Relaxed point defects in Pm2SeO6 (P21/c)

Each is one defect in a periodic cell, named by the atoms that it adds and removes. Nearby atoms may have rearranged, and its site needn't be the most stable one. Unless it was free, the lattice is the bulk crystal's, which may come from another functional.

One O vacancy (O47Pm16Se8, charge +2), loosely relaxed in r2SCAN:
71
Lattice="-10.5729 0 0.0159 -4.8123 5.9422 7.4611 4.8123 5.9422 -7.4611" pbc="T T T"
Se 4.804 5.939 -7.447
O -6.207 6.099 -5.692
O -0.882 6.14 -5.722
Pm -3.13 5.427 -5.592
Pm 2.092 5.439 -5.557
O -3.713 7.329 -4.153
O 1.572 7.341 -4.153
O -4.403 3.919 -4.003
O 0.876 3.886 -4.03
Se 2.396 2.959 -3.716
Se 2.384 8.907 -3.724
O -1.382 8.039 -3.456
O -2.018 4.543 -3.372
O -6.635 7.993 -3.399
O -7.333 4.514 -3.266
O -8.647 2.722 -1.99
O -3.25 2.811 -1.993
Pm -2.738 6.425 -1.984
O -8.633 8.662 -2.004
O -3.34 8.71 -2.043
Pm -0.357 3.362 -1.93
Pm -7.725 6.442 -1.885
Pm -0.29 9.506 -1.918
Pm -5.56 3.433 -1.818
Pm -5.573 9.453 -1.833
O -4.979 5.747 -1.742
O 0.741 5.421 -1.457
O -0.849 7.545 -0.569
O -6.138 1.584 -0.367
O -1.392 5.02 -0.372
O -0.827 1.609 -0.347
O -6.092 7.526 -0.325
O -6.817 10.966 -0.279
O -1.534 10.987 -0.299
O -6.815 5.04 -0.191
Se -0.032 6.135 -0.096
Se -5.296 0.008 0.012
Se -5.258 5.93 0.019
O -3.709 6.828 0.232
O -3.773 0.929 0.304
O -9.061 6.898 0.333
O -9.065 0.912 0.351
O -4.421 4.355 0.354
O -9.757 10.298 0.404
O -4.451 10.315 0.386
O -10.896 6.006 1.632
Pm -5.031 2.468 1.838
O -5.556 6.132 1.773
Pm -4.983 8.437 1.822
Pm -2.717 5.43 1.905
Pm -10.281 8.479 1.92
Pm -10.348 2.346 1.957
O -1.963 3.193 2.024
O -7.291 3.26 1.994
Pm -7.799 5.588 2.024
O -7.31 9.072 1.995
O -1.962 9.124 2.023
O -3.239 7.334 3.299
O -9.247 3.906 3.386
O -3.942 3.901 3.406
O -8.594 7.363 3.389
Se -7.72 3.003 3.705
Se -7.703 8.915 3.725
O -6.202 7.94 3.976
O -6.903 4.604 4.136
O -11.465 7.975 4.057
O -12.174 4.537 4.173
Pm -12.704 6.433 5.593
Pm -7.46 6.455 5.625
O -9.706 5.763 5.742
O -4.401 5.784 5.747

One O vacancy (O47Pm16Se8, charge +1, atomic moments summing to 0.8 μB), loosely relaxed in r2SCAN:
71
Lattice="-10.5729 0 0.0159 -4.8123 5.9422 7.4611 4.8123 5.9422 -7.4611" pbc="T T T"
O -6.203 6.106 -5.694
O -0.897 6.157 -5.733
Pm -3.141 5.421 -5.582
Pm 2.094 5.443 -5.55
O -3.708 7.333 -4.157
O 1.572 7.353 -4.151
O -4.409 3.888 -4.022
O 0.871 3.89 -4.044
Se 2.392 2.971 -3.713
Se 2.385 8.919 -3.718
O -1.372 8.028 -3.452
O -2.041 4.549 -3.376
O -6.644 7.989 -3.397
O -7.346 4.532 -3.272
O -8.661 2.745 -1.982
O -3.262 2.796 -2.002
O -8.622 8.683 -1.994
O -3.326 8.701 -2.034
Pm -0.363 3.436 -1.93
Pm -7.82 6.444 -1.872
Pm -2.637 6.423 -1.933
Pm -0.289 9.446 -1.872
Pm -5.554 3.458 -1.832
Pm -5.57 9.437 -1.833
O 0.579 5.602 -1.727
O -4.899 5.739 -1.737
O -0.787 7.47 -0.493
O -6.124 1.586 -0.392
O -0.82 1.6 -0.358
O -1.499 4.956 -0.352
O -6.078 7.527 -0.359
O -6.814 10.973 -0.289
O -1.535 10.978 -0.29
O -6.804 5.038 -0.238
Se -5.292 0.012 0.007
Se -5.252 5.937 -0.001
Se -10.547 5.978 -0.021
Se -0.006 11.875 0.01
O -9.062 0.909 0.345
O -3.767 0.929 0.306
O -3.715 6.842 0.257
O -8.985 6.882 0.347
O -4.439 4.357 0.375
O -9.755 10.298 0.409
O -4.457 10.317 0.402
O -11.009 6.144 1.747
Pm -5.016 2.478 1.841
O -5.598 6.144 1.751
Pm -4.978 8.427 1.825
Pm -2.68 5.443 1.89
Pm -10.298 8.415 1.88
Pm -10.347 2.355 1.951
O -7.277 3.248 1.997
O -1.962 3.194 2.03
Pm -7.82 5.565 1.995
O -7.291 9.077 1.995
O -1.969 9.133 2.027
O -3.24 7.341 3.315
O -9.24 3.896 3.393
O -3.94 3.902 3.425
O -8.562 7.343 3.379
Se -7.712 2.992 3.711
Se -7.704 8.908 3.72
O -6.186 7.964 3.99
O -6.891 4.585 4.148
O -11.474 7.994 4.076
O -12.164 4.539 4.182
Pm -12.714 6.444 5.586
Pm -7.434 6.455 5.613
O -9.68 5.748 5.747
O -4.404 5.754 5.747

One Pm vacancy (O48Pm15Se8, charge -3), loosely relaxed in r2SCAN:
71
Lattice="-10.5729 0 0.0159 -4.8123 5.9422 7.4611 4.8123 5.9422 -7.4611" pbc="T T T"
O -6.17 6.171 -5.739
O -0.962 6.209 -5.75
Pm -3.18 5.444 -5.539
Pm 2.155 5.452 -5.449
O 1.517 7.37 -4.255
O -3.703 7.369 -4.218
O -4.404 3.881 -4.053
O 0.89 3.878 -3.97
Se -2.887 2.966 -3.696
Se 2.412 8.827 -3.743
O -6.593 8.031 -3.571
O -7.229 4.408 -3.507
O -1.378 8.011 -3.397
O -2.082 4.541 -3.238
O -3.433 2.71 -2.02
O -8.497 2.766 -1.972
O -8.513 8.704 -2.033
O -3.418 8.667 -2.048
Pm -5.687 3.591 -1.855
Pm -0.195 3.553 -1.839
Pm -2.529 6.458 -1.834
Pm -5.709 9.283 -1.846
Pm -0.16 9.338 -1.85
O -4.758 5.751 -1.688
O 0.179 5.831 -1.729
O -6.083 1.543 -0.478
O -0.799 1.577 -0.437
O -6.766 5.099 -0.285
O -5.944 7.618 -0.259
O -0.903 7.605 -0.332
O -6.804 10.931 -0.276
O -1.508 10.964 -0.284
O -1.57 5.012 -0.22
Se -5.274 5.98 -0.002
Se -0.03 5.992 -0.003
Se -10.564 11.876 0.008
Se -5.27 11.85 0.023
O -9.031 0.904 0.298
O -3.752 0.892 0.319
O -3.692 6.827 0.349
O -4.453 4.349 0.422
O -9.739 4.393 0.371
O -9.159 6.929 0.406
O -9.734 10.298 0.443
O -4.442 10.332 0.542
Pm -10.306 2.519 1.827
Pm -4.976 2.503 1.813
Pm -7.936 5.491 1.786
O -11.062 6.136 1.754
O -5.667 6.147 1.769
Pm -2.712 5.4 1.924
Pm -10.367 8.389 1.877
Pm -4.935 8.383 1.867
O -2.129 8.989 1.95
O -7.206 3.239 2.024
O -2.002 3.182 1.965
O -7.184 9.163 2.073
O -8.483 7.329 3.286
O -9.196 3.932 3.379
O -3.946 3.868 3.428
O -3.277 7.293 3.424
Se -7.704 2.999 3.733
Se -12.963 8.864 3.736
O -11.446 7.899 4.019
O -12.156 4.57 4.118
O -6.176 8.013 4.124
O -6.861 4.539 4.211
Pm -12.662 6.401 5.563
Pm -7.417 6.423 5.579
O -4.357 5.689 5.746
O -9.633 5.601 5.789

One Pm vacancy (O48Pm15Se8, charge -2, atomic moments summing to 0.9 μB), loosely relaxed in r2SCAN:
71
Lattice="-10.5729 0 0.0159 -4.8123 5.9422 7.4611 4.8123 5.9422 -7.4611" pbc="T T T"
O -6.167 6.168 -5.736
O -0.957 6.202 -5.745
Pm -3.179 5.437 -5.537
Pm 2.164 5.422 -5.471
O -3.7 7.374 -4.216
O 1.532 7.371 -4.239
O -4.407 3.881 -4.048
O 0.894 3.871 -3.971
Se 2.425 8.824 -3.763
Se -2.89 2.965 -3.697
O -6.589 8.039 -3.57
O -7.23 4.406 -3.506
O -1.369 8.013 -3.412
O -2.078 4.536 -3.245
O -3.425 2.713 -2.016
O -8.499 2.77 -1.971
O -8.49 8.732 -2.037
O -3.393 8.666 -2.045
Pm -5.674 3.572 -1.874
Pm -2.516 6.453 -1.853
Pm -0.206 3.548 -1.84
Pm -5.659 9.29 -1.837
Pm -0.209 9.354 -1.843
O -4.761 5.75 -1.686
O 0.167 5.828 -1.727
O -6.08 1.55 -0.465
O -0.799 1.576 -0.429
O -6.758 5.087 -0.286
O -5.965 7.612 -0.27
O -0.909 7.601 -0.332
O -6.8 10.931 -0.281
O -1.509 10.962 -0.284
O -1.581 5.013 -0.214
Se -5.275 5.993 -0.011
Se -0.035 5.99 0
Se -10.563 11.875 0.011
Se -5.268 11.85 0.025
O -9.028 0.904 0.299
O -3.751 0.892 0.333
O -3.706 6.839 0.338
O -9.745 4.395 0.373
O -4.468 4.354 0.417
O -9.16 6.928 0.396
O -9.733 10.296 0.432
O -4.444 10.324 0.535
Pm -10.274 2.509 1.819
Pm -5 2.493 1.817
Pm -7.956 5.5 1.801
O -11.068 6.133 1.76
O -5.669 6.142 1.754
Pm -2.726 5.431 1.917
Pm -10.357 8.391 1.876
Pm -4.958 8.394 1.879
O -7.216 3.246 2.017
O -1.999 3.194 1.964
O -2.123 8.979 1.954
O -7.197 9.156 2.067
O -8.491 7.33 3.291
O -9.196 3.935 3.388
O -3.925 3.862 3.433
O -3.282 7.288 3.427
Se -7.7 3 3.73
Se -12.966 8.858 3.736
O -11.453 7.893 4.019
O -12.153 4.544 4.141
O -6.178 8.01 4.116
O -6.852 4.537 4.207
Pm -12.669 6.429 5.595
Pm -7.417 6.43 5.58
O -4.36 5.691 5.746
O -9.63 5.61 5.791

One Se vacancy (O48Pm16Se7, charge -6), loosely relaxed in r2SCAN:
71
Lattice="-10.5729 0 0.0159 -4.8123 5.9422 7.4611 4.8123 5.9422 -7.4611" pbc="T T T"
Pm -3.558 5.446 -5.814
O -1.106 6.147 -5.805
Pm 2.636 5.453 -5.676
O -5.874 6.055 -5.382
O 0.932 3.923 -4.082
O -3.571 7.304 -4.121
O 1.614 7.302 -4.093
O -4.422 3.856 -4.005
Se -2.88 2.972 -3.725
Se 2.407 2.973 -3.732
O -6.65 8.015 -3.377
O -7.307 4.533 -3.275
O -1.312 8.091 -3.305
O -2.101 4.522 -3.144
O -3.398 2.626 -2.065
O -8.648 2.808 -2.016
O -8.574 8.738 -1.992
O -3.421 8.671 -2.027
Pm -7.912 6.469 -1.912
Pm -2.544 6.49 -1.927
Pm -5.596 9.538 -1.893
Pm -5.571 3.408 -1.839
Pm -0.329 3.484 -1.81
O -4.768 5.664 -1.675
O 0.356 5.801 -1.749
Pm -0.259 9.665 -1.586
O -6.098 7.504 -0.496
O -6.846 11.105 -0.505
O -5.87 1.686 -0.376
O -1.013 2.015 -0.354
O -6.8 5.024 -0.329
O -1.543 5.05 -0.263
O -0.864 7.494 -0.312
O -1.784 10.692 -0.272
Se -5.286 0.001 0.007
Se -5.286 5.944 0.007
Se 0.001 5.944 0
O -8.787 1.198 0.285
O -9.707 4.395 0.325
O -9.028 6.838 0.277
O -3.771 6.864 0.342
O -9.56 9.872 0.37
O -4.7 10.201 0.389
O -3.725 0.781 0.517
O -4.472 4.384 0.51
Pm -10.309 2.224 1.596
O -5.803 6.224 1.689
O -10.928 6.086 1.764
Pm -10.243 8.399 1.823
Pm -4.976 2.349 1.906
Pm -8.026 5.398 1.941
Pm -2.659 5.418 1.926
Pm -5.001 8.481 1.853
O -1.997 3.148 2.005
O -7.15 3.217 2.04
O -1.922 9.08 2.029
O -7.176 9.264 2.077
O -8.472 7.367 3.155
O -9.259 3.797 3.318
O -3.264 7.355 3.288
O -3.921 3.872 3.389
Se -7.692 2.973 3.737
Se -2.406 2.972 3.73
O -6.149 8.033 4.016
O -12.184 4.584 4.105
O -7 4.585 4.135
O -11.503 7.965 4.095
O -4.698 5.832 5.395
Pm -13.209 6.433 5.691
O -9.464 5.74 5.818
Pm -7.012 6.447 5.822

One Se vacancy (O48Pm16Se7, charge -5, atomic moments summing to 0.8 μB), loosely relaxed in r2SCAN:
71
Lattice="-10.5729 0 0.0159 -4.8123 5.9422 7.4611 4.8123 5.9422 -7.4611" pbc="T T T"
Pm -3.506 5.422 -5.795
O -1.092 6.152 -5.801
Pm 2.561 5.442 -5.676
O -5.884 6.031 -5.449
O 0.929 3.921 -4.074
O -3.593 7.307 -4.135
O 1.599 7.311 -4.095
O -4.417 3.866 -4.012
Se -2.879 2.973 -3.724
Se 2.406 2.973 -3.732
O -6.645 7.998 -3.412
O -7.3 4.541 -3.297
O -1.317 8.081 -3.316
O -2.092 4.521 -3.163
O -3.399 2.645 -2.06
O -8.627 2.814 -2.008
O -8.552 8.736 -1.987
O -3.41 8.672 -2.025
Pm -7.914 6.463 -1.906
Pm -2.55 6.483 -1.93
Pm -5.591 9.518 -1.892
Pm -5.574 3.415 -1.838
Pm -0.321 3.484 -1.813
O -4.774 5.666 -1.678
O 0.362 5.797 -1.746
Pm -0.25 9.621 -1.586
O -6.098 7.505 -0.494
O -6.841 11.082 -0.48
O -5.911 1.669 -0.387
O -1.015 2.005 -0.359
O -6.802 5.025 -0.326
O -1.542 5.051 -0.267
O -0.862 7.499 -0.322
O -1.742 10.728 -0.266
Se -5.286 0.002 0.006
Se -5.286 5.944 0.007
Se 0.001 5.944 -0.001
O -8.83 1.161 0.279
O -9.71 4.389 0.335
O -9.029 6.837 0.281
O -3.77 6.862 0.339
O -9.556 9.884 0.372
O -4.661 10.219 0.4
O -3.731 0.805 0.492
O -4.472 4.383 0.507
Pm -10.322 2.267 1.599
O -5.797 6.222 1.691
O -10.934 6.09 1.76
Pm -10.25 8.403 1.825
Pm -4.98 2.37 1.905
Pm -8.02 5.406 1.943
Pm -2.658 5.424 1.92
Pm -4.997 8.473 1.852
O -7.161 3.216 2.037
O -2.019 3.151 2
O -1.944 9.073 2.021
O -7.172 9.243 2.072
O -8.479 7.367 3.176
O -9.253 3.807 3.329
O -3.271 7.346 3.31
O -3.927 3.889 3.425
Se -7.691 2.973 3.737
Se -2.405 2.972 3.73
O -6.154 8.022 4.025
O -12.17 4.576 4.108
O -6.978 4.581 4.148
O -11.501 7.968 4.087
O -4.687 5.856 5.461
Pm -13.134 6.445 5.689
O -9.479 5.735 5.814
Pm -7.064 6.467 5.808

One interstitial O atom (O49Pm16Se8, charge -2), loosely relaxed in r2SCAN:
73
Lattice="-10.5729 0 0.0159 -4.8123 5.9422 7.4611 4.8123 5.9422 -7.4611" pbc="T T T"
Se -5.758 5.933 -7.414
O -0.969 5.818 -5.662
O -6.182 6.159 -5.694
Pm -3.258 5.363 -5.514
Pm 2.174 5.367 -5.549
O 1.641 7.263 -4.155
O -3.677 7.406 -4.139
O -4.461 3.841 -3.905
O 0.887 3.919 -3.948
Se -2.942 2.937 -3.639
Se -8.149 2.963 -3.604
O -6.673 8.037 -3.488
O -7.345 4.551 -3.271
O -1.391 8.066 -3.335
O -2.115 4.519 -3.242
Pm -7.93 6.445 -1.965
O -8.633 8.66 -2.021
O -3.267 8.903 -2.026
O -3.32 2.66 -1.927
O -8.584 2.775 -1.88
Pm -2.692 6.571 -1.901
O -5.3 6.848 -1.943
Pm -0.301 3.465 -1.812
Pm -5.606 9.287 -1.799
Pm -0.265 9.409 -1.803
O 0.452 5.703 -1.687
Pm -5.501 3.358 -1.382
O -4.14 5.193 -0.768
O -0.845 7.523 -0.475
O -0.835 1.546 -0.389
O -1.549 5.022 -0.412
O -6.69 5.22 -0.41
O -6.231 1.358 -0.257
Se -5.312 6.421 -0.258
O -6.878 10.793 -0.273
O -1.52 10.949 -0.277
Se -0.063 5.938 0.026
O -6.421 7.767 0.001
Se -5.354 11.684 0.056
O -3.838 7.355 0.194
O -9.046 0.881 0.344
O -3.836 0.71 0.357
O -9.117 6.839 0.391
O -4.471 10.156 0.393
O -9.787 4.368 0.463
O -9.783 10.264 0.491
O -4.5 3.465 0.66
Pm -3.125 5.138 1.454
O -5.42 6.058 1.563
O -11.23 6.155 1.676
Pm -7.759 5.514 1.809
Pm -10.265 2.51 1.863
O -7.244 3.23 2.008
O -1.911 3.236 2.016
Pm -10.343 8.32 1.971
Pm -5.019 8.447 1.976
Pm -5.082 2.083 2.071
O -7.34 9.08 2.112
O -1.962 9.096 2.097
O -3.939 3.837 3.429
O -9.196 3.983 3.393
O -8.544 7.261 3.385
O -3.269 7.377 3.443
Se -2.394 3.019 3.705
Se -7.693 3.091 3.721
O -6.804 4.653 4.064
O -6.209 7.958 4.095
O -12.144 4.507 4.246
O -11.444 7.992 4.178
Pm -12.677 6.382 5.565
Pm -7.503 6.358 5.617
O -9.755 5.648 5.778
O -4.359 5.696 5.787

One interstitial O atom (O49Pm16Se8, charge -1, atomic moments summing to 1 μB), loosely relaxed in r2SCAN:
73
Lattice="-10.5729 0 0.0159 -4.8123 5.9422 7.4611 4.8123 5.9422 -7.4611" pbc="T T T"
Se -5.771 5.931 -7.412
O -0.97 5.947 -5.673
O -6.197 6.159 -5.69
Pm -3.247 5.393 -5.509
Pm 2.154 5.382 -5.54
O 1.613 7.296 -4.169
O -3.692 7.388 -4.125
O 0.884 3.89 -3.962
O -4.476 3.847 -3.899
Se -8.166 2.933 -3.642
Se -2.95 2.934 -3.641
O -6.683 8.018 -3.439
O -1.367 8.014 -3.397
O -7.348 4.51 -3.224
O -2.124 4.512 -3.23
O -8.673 8.663 -2.018
O -3.218 8.856 -2.019
O -8.628 2.704 -1.93
O -3.363 2.651 -1.942
Pm -7.946 6.453 -1.947
Pm -2.684 6.523 -1.893
O -5.222 6.731 -1.911
Pm -0.317 3.456 -1.802
Pm -5.559 9.282 -1.801
Pm -0.306 9.407 -1.817
O 0.445 5.683 -1.684
Pm -5.582 3.374 -1.586
O -4.15 5.069 -0.667
O -0.849 7.513 -0.476
O -0.849 1.55 -0.383
O -1.557 5.029 -0.356
O -6.707 5.183 -0.39
O -6.19 1.426 -0.324
O -6.861 10.834 -0.255
O -1.536 10.948 -0.267
Se -5.327 6.365 -0.2
Se -0.058 5.939 0.024
O -6.414 7.745 -0.035
Se -5.342 11.731 0.052
O -3.838 7.301 0.216
O -9.059 0.89 0.348
O -3.825 0.757 0.356
O -9.113 6.841 0.378
O -4.477 10.194 0.44
O -4.365 3.598 0.549
O -9.783 4.376 0.489
O -9.781 10.278 0.49
O -5.433 6.04 1.592
Pm -2.965 5.348 1.666
O -11.207 6.182 1.694
Pm -7.812 5.487 1.835
Pm -10.292 2.5 1.883
Pm -10.318 8.351 1.938
Pm -5.051 2.209 1.995
O -7.245 3.2 1.989
O -1.923 3.262 2.04
Pm -5.056 8.455 1.979
O -7.353 9.105 2.109
O -1.954 9.111 2.086
O -3.258 7.323 3.349
O -9.185 3.946 3.411
O -3.944 3.867 3.419
O -8.547 7.269 3.36
Se -7.676 3.044 3.712
Se -2.405 3.013 3.725
O -6.797 4.615 4.053
O -11.464 7.957 4.14
O -6.217 7.962 4.097
O -12.15 4.509 4.254
Pm -12.694 6.36 5.586
Pm -7.483 6.364 5.603
O -9.725 5.63 5.788
O -4.383 5.697 5.786

One interstitial Pm atom (O48Pm17Se8, charge +3), loosely relaxed in r2SCAN:
73
Lattice="-10.5729 0 0.0159 -4.8123 5.9422 7.4611 4.8123 5.9422 -7.4611" pbc="T T T"
Se 4.764 5.925 -7.426
O -1.05 6.306 -5.807
O -6.143 6.163 -5.679
Pm -3.202 5.356 -5.6
Pm 2.123 5.417 -5.498
O -3.609 7.639 -4.779
O 0.879 3.837 -3.972
O -4.367 3.9 -4.048
O 1.492 7.287 -3.926
Se 2.315 8.886 -3.595
O -1.985 4.553 -3.437
O -6.707 7.953 -3.383
O -1.436 7.963 -3.386
O -7.344 4.489 -3.275
O -3.571 8.399 -2.218
O -3.121 2.869 -1.977
Pm -5.379 3.449 -1.965
O -8.627 2.668 -1.941
Pm -0.365 3.422 -1.875
Pm -2.534 6.349 -1.856
O -8.543 8.745 -1.854
Pm -7.891 6.396 -1.833
Pm -5.613 9.367 -1.805
Pm -0.331 9.38 -1.754
O -4.826 5.683 -1.716
O 0.426 5.655 -1.654
O -6.155 1.617 -0.542
O -6.14 7.418 -0.406
O -0.836 1.598 -0.313
O -6.798 4.881 -0.315
O -0.848 7.444 -0.347
O -6.837 10.97 -0.312
O -1.478 4.922 -0.217
O -1.58 10.975 -0.19
Se -5.255 5.885 0.002
Se -5.313 11.866 0.022
Se -10.556 5.897 0.064
O -9.032 0.848 0.226
O -3.804 0.917 0.343
Pm -7.893 2.81 0.315
O -3.745 6.828 0.289
O -4.415 4.331 0.415
O -9.044 6.815 0.354
O -9.795 10.289 0.432
O -9.655 4.271 0.471
O -4.515 10.332 0.522
O -5.675 6.124 1.715
O -10.956 6.062 1.782
Pm -4.97 8.376 1.846
Pm -2.707 5.433 1.889
Pm -10.348 8.4 1.882
Pm -10.644 2.539 1.977
Pm -4.797 2.469 1.954
O -7.29 9.004 1.977
O -2.024 9.099 2.02
O -2.298 3.076 2.059
Pm -7.941 5.708 2.11
O -6.875 3.586 2.174
O -9.173 3.966 3.348
O -3.24 7.292 3.352
O -8.619 7.392 3.502
O -3.981 3.917 3.638
Se -7.697 3.016 3.718
Se -7.641 8.912 3.712
Se -12.982 8.878 3.765
O -6.162 7.927 3.978
O -11.476 7.962 4.049
O -12.1 4.467 4.061
O -6.971 4.49 4.456
Pm -12.778 6.258 5.43
Pm -7.419 6.463 5.673
O -9.657 5.684 5.797
O -4.51 5.726 5.769

One interstitial Pm atom (O48Pm17Se8, charge +2, atomic moments summing to 0.9 μB), loosely relaxed in r2SCAN:
73
Lattice="-10.5729 0 0.0159 -4.8123 5.9422 7.4611 4.8123 5.9422 -7.4611" pbc="T T T"
O -6.147 6.15 -5.694
O -0.938 6.167 -5.656
Pm -3.132 5.347 -5.609
Pm 2.137 5.411 -5.508
O -3.591 7.583 -4.705
O -4.359 3.904 -4.053
O 0.864 3.837 -3.975
O 1.5 7.28 -3.965
Se 2.296 8.882 -3.625
O -1.992 4.537 -3.417
O -6.718 7.95 -3.39
O -1.42 7.978 -3.377
O -7.37 4.496 -3.253
O -3.546 8.449 -2.203
O -3.147 2.861 -1.968
O -8.678 2.673 -1.949
Pm -0.392 3.437 -1.865
Pm -5.402 3.485 -1.935
Pm -2.553 6.379 -1.872
O -8.576 8.727 -1.888
Pm -7.919 6.41 -1.823
Pm -5.616 9.36 -1.814
Pm -0.325 9.397 -1.771
O -4.856 5.732 -1.722
O 0.402 5.679 -1.655
O -6.215 1.859 -0.507
O -6.161 7.441 -0.378
O -0.865 7.475 -0.364
O -0.771 1.595 -0.336
O -6.828 4.937 -0.293
O -6.877 10.846 -0.3
O -1.525 4.964 -0.235
O -1.538 10.971 -0.23
Se -5.27 5.913 0.005
Se -10.579 11.854 0.036
Se -10.597 5.922 0.066
Se -5.256 11.756 0.054
O -8.998 0.83 0.262
Pm -7.953 2.855 0.3
O -3.759 6.853 0.289
O -3.662 0.901 0.371
O -4.427 4.359 0.391
O -9.075 6.828 0.37
O -9.786 10.273 0.449
O -9.732 4.313 0.473
O -4.432 10.227 0.467
O -5.667 6.127 1.73
O -11.017 6.106 1.777
Pm -4.816 2.406 1.871
Pm -2.743 5.429 1.895
Pm -10.356 8.42 1.877
Pm -4.972 8.373 1.86
Pm -10.625 2.497 1.976
O -2.263 3.083 2.044
O -7.287 8.979 1.996
O -2.02 9.1 2.037
Pm -7.93 5.708 2.107
O -6.869 3.566 2.159
O -9.16 3.943 3.294
O -3.234 7.29 3.352
O -8.632 7.39 3.497
O -4.003 3.887 3.575
Se -7.68 3.017 3.707
Se -7.656 8.902 3.726
Se -2.426 8.877 3.761
O -6.18 7.914 3.999
O -12.137 4.47 4.072
O -11.481 7.985 4.066
O -6.967 4.515 4.421
Pm -12.658 6.289 5.484
O -9.65 5.627 5.696
Pm -7.457 6.452 5.697
O -4.408 5.706 5.772

One interstitial Se atom (O48Pm16Se9, charge +6), loosely relaxed in r2SCAN:
73
Lattice="-10.5729 0 0.0159 -4.8123 5.9422 7.4611 4.8123 5.9422 -7.4611" pbc="T T T"
O -6.065 6.066 -5.753
O -0.946 6.207 -5.763
Pm -3.206 5.501 -5.549
Pm 2.164 5.461 -5.513
O 1.511 7.299 -4.089
O -3.768 7.376 -4.085
O 0.969 3.824 -3.952
O -4.355 3.947 -4.047
Se -2.825 3.009 -3.747
Se 2.345 8.867 -3.709
Se -2.991 8.923 -3.629
O -1.444 8.05 -3.511
O -7.284 4.497 -3.357
O -1.988 4.577 -3.371
O -6.698 7.928 -3.392
O -3.18 2.826 -1.993
O -8.602 8.696 -1.976
O -3.36 8.725 -1.952
Pm -0.268 9.463 -1.958
Pm -5.406 3.533 -1.942
Pm -7.844 6.376 -1.894
Pm -2.642 6.416 -1.949
Pm -0.336 3.415 -1.809
Pm -5.677 9.324 -1.819
O -8.608 2.71 -1.689
O 0.469 5.668 -1.695
O -4.989 5.808 -1.688
O -0.878 7.617 -0.486
O -6.462 2.069 -0.421
O -7.159 4.559 -0.417
O -0.879 1.528 -0.313
O -1.43 5.059 -0.287
O -6.199 7.402 -0.294
O -1.582 10.918 -0.341
O -6.825 10.931 -0.202
Se -0.046 6.173 -0.127
Se -0.141 11.821 -0.061
Se -7.937 2.965 0.008
Se -5.147 6.001 0.064
Se -5.245 11.647 0.13
O -9.037 6.887 0.221
O -3.861 0.877 0.29
O -4.412 4.407 0.316
O -3.706 6.902 0.343
O -9.66 10.42 0.311
O -8.712 1.367 0.442
O -9.407 3.865 0.446
O -4.411 10.202 0.485
O -10.811 6.082 1.639
O -7.259 3.222 1.716
O -5.729 6.03 1.708
Pm -4.955 2.519 1.812
Pm -10.18 8.496 1.833
Pm -2.564 5.411 1.921
O -1.923 9.095 1.947
Pm -10.461 2.397 1.963
O -2.111 3.108 1.997
Pm -8.061 5.515 1.953
Pm -5.027 8.358 1.959
O -7.269 9.119 1.994
O -9.265 3.892 3.434
O -3.946 3.91 3.445
O -3.166 7.336 3.438
O -8.56 7.387 3.381
Se -12.869 8.894 3.635
O -6.935 4.541 4.022
O -11.413 7.983 4.046
O -6.158 7.966 4.019
O -12.118 4.489 4.1
Pm -12.616 6.361 5.528
Pm -7.539 6.464 5.543
O -9.865 5.798 5.841
O -4.376 5.848 5.754

One interstitial Se atom (O48Pm16Se9, charge +4), loosely relaxed in r2SCAN:
73
Lattice="-10.5729 0 0.0159 -4.8123 5.9422 7.4611 4.8123 5.9422 -7.4611" pbc="T T T"
O -6.181 6.08 -5.733
O -0.843 6.171 -5.739
Pm -3.089 5.458 -5.553
Pm 2.01 5.412 -5.494
O 1.51 7.334 -4.055
O -3.743 7.356 -4.139
O 0.872 3.841 -3.997
O -4.386 3.934 -3.996
Se -2.855 2.992 -3.739
Se -2.943 8.906 -3.696
Se 2.348 8.914 -3.698
O -1.408 8.024 -3.523
O -2.014 4.573 -3.38
O -6.696 7.977 -3.379
O -7.385 4.478 -3.193
O -8.738 2.58 -1.988
O -3.203 2.82 -1.985
O -3.316 8.712 -2.006
O -8.612 8.765 -1.967
Pm -0.304 9.435 -1.964
Pm -0.365 3.438 -1.862
Pm -5.466 3.493 -1.875
Pm -2.736 6.408 -1.928
Pm -7.823 6.465 -1.871
Pm -5.587 9.376 -1.784
O -4.973 5.788 -1.73
O 0.51 5.665 -1.648
O -0.92 7.621 -0.485
O -6.039 1.583 -0.43
O -0.818 1.518 -0.325
O -1.438 5.056 -0.316
O -6.138 7.539 -0.332
O -1.599 10.865 -0.334
O -6.819 10.984 -0.272
O -6.856 5.073 -0.242
Se -0.076 6.192 -0.112
Se -5.306 5.958 0.031
Se -0.184 11.769 -0.013
Se -5.265 11.851 0.007
Se -7.955 2.876 0.148
O -3.719 0.873 0.276
O -4.455 4.378 0.349
O -3.764 6.849 0.275
O -9.085 6.929 0.27
O -4.466 10.284 0.418
O -9.684 10.418 0.416
O -8.687 1.341 0.453
O -9.355 3.853 0.456
O -10.888 6.083 1.636
Pm -4.858 2.473 1.805
O -7.197 3.199 1.82
O -5.687 6.128 1.755
Pm -5.013 8.394 1.848
Pm -2.695 5.436 1.854
Pm -10.274 8.497 1.919
Pm -10.515 2.391 1.983
O -2.139 3.114 1.994
Pm -7.983 5.575 1.968
O -7.313 9.098 1.997
O -1.944 9.157 2.046
O -3.194 7.302 3.277
O -9.219 3.873 3.369
O -8.581 7.374 3.395
O -3.952 3.942 3.454
Se -12.983 8.874 3.754
O -6.905 4.543 4.029
O -6.178 7.972 3.997
O -12.104 4.504 4.061
O -11.457 7.978 4.078
Pm -12.633 6.31 5.459
Pm -7.501 6.449 5.55
O -9.704 5.694 5.732
O -4.371 5.774 5.811
